Relaxed surfaces of PdZrTe (P4/nmm)

Miller indices refer to the conventional cell with roughly a = 4.0 Å, c = 8.2 Å. A slab's termination, or an adsorbate's site, needn't be the most stable one. Unless it was free, the lattice is the bulk crystal's, which may come from another functional.

A (001) slab with CO added as an adsorbate (1 C, 1 O, 16 Pd, 16 Te and 16 Zr atoms), relaxed in r2SCAN with the first 24 atoms held:
50
Lattice="7.8706 0 0 0 7.8706 0 0 0 29.5712" pbc="T T F"
Te 2.951 2.951 6.136
Te 6.887 2.951 6.136
Te 2.951 6.887 6.136
Te 6.887 6.887 6.136
Zr 0.984 0.984 7.412
Zr 4.919 0.984 7.412
Zr 0.984 4.919 7.412
Zr 4.919 4.919 7.412
Pd 2.951 0.984 9.366
Pd 6.887 0.984 9.366
Pd 0.984 2.951 9.366
Pd 4.919 2.951 9.366
Pd 2.951 4.919 9.366
Pd 6.887 4.919 9.366
Pd 0.984 6.887 9.366
Pd 4.919 6.887 9.366
Zr 2.951 2.951 11.357
Zr 6.887 2.951 11.357
Zr 2.951 6.887 11.357
Zr 6.887 6.887 11.357
Te 0.984 0.984 12.478
Te 4.919 0.984 12.478
Te 0.984 4.919 12.478
Te 4.919 4.919 12.478
Te 2.922 2.951 14.589
Te 6.901 2.951 14.56
Te 2.933 6.887 14.597
Te 6.885 6.887 14.572
Zr 4.929 1.005 15.656
Zr 4.93 4.897 15.656
Zr 0.95 0.984 15.765
Zr 0.95 4.919 15.765
Pd 4.87 6.887 17.626
Pd 2.978 0.988 17.707
Pd 4.888 2.951 17.666
Pd 2.978 4.915 17.707
Pd 6.766 1 17.776
Pd 0.914 2.951 17.837
Pd 6.766 4.902 17.776
Pd 0.914 6.886 17.823
Zr 3.177 2.952 19.672
Zr 3.143 6.886 19.658
Zr 6.429 6.887 19.736
Zr 6.495 2.951 19.897
Te 0.861 0.955 20.093
Te 0.86 4.948 20.094
Te 4.74 0.956 21.292
Te 4.74 4.946 21.293
C 7.145 2.951 22.102
O 7.482 2.951 23.191

A (001) slab (16 Pd, 16 Te and 16 Zr atoms), relaxed in r2SCAN with the first 24 atoms held:
48
Lattice="7.8706 0 0 0 7.8706 0 0 0 29.5712" pbc="T T F"
Te 2.951 2.951 6.136
Te 6.887 2.951 6.136
Te 2.951 6.887 6.136
Te 6.887 6.887 6.136
Zr 0.984 0.984 7.412
Zr 4.919 0.984 7.412
Zr 0.984 4.919 7.412
Zr 4.919 4.919 7.412
Pd 2.951 0.984 9.366
Pd 6.887 0.984 9.366
Pd 0.984 2.951 9.366
Pd 4.919 2.951 9.366
Pd 2.951 4.919 9.366
Pd 6.887 4.919 9.366
Pd 0.984 6.887 9.366
Pd 4.919 6.887 9.366
Zr 2.951 2.951 11.357
Zr 6.887 2.951 11.357
Zr 2.951 6.887 11.357
Zr 6.887 6.887 11.357
Te 0.984 0.984 12.478
Te 4.919 0.984 12.478
Te 0.984 4.919 12.478
Te 4.919 4.919 12.478
Te 2.94 2.951 14.582
Te 6.903 2.951 14.584
Te 2.938 6.887 14.58
Te 6.905 6.887 14.582
Zr 4.921 0.982 15.654
Zr 4.921 4.921 15.654
Zr 0.991 0.983 15.774
Zr 0.991 4.92 15.774
Pd 6.83 0.983 17.742
Pd 4.936 2.951 17.654
Pd 3.035 4.919 17.75
Pd 6.83 4.919 17.742
Pd 4.936 6.887 17.656
Pd 3.035 0.983 17.75
Pd 1 2.951 17.846
Pd 1.001 6.886 17.847
Zr 3.285 2.952 19.724
Zr 6.604 2.951 19.719
Zr 3.287 6.886 19.725
Zr 6.602 6.887 19.72
Te 1.013 0.982 20.195
Te 1.012 4.92 20.195
Te 4.95 0.984 21.275
Te 4.95 4.918 21.275
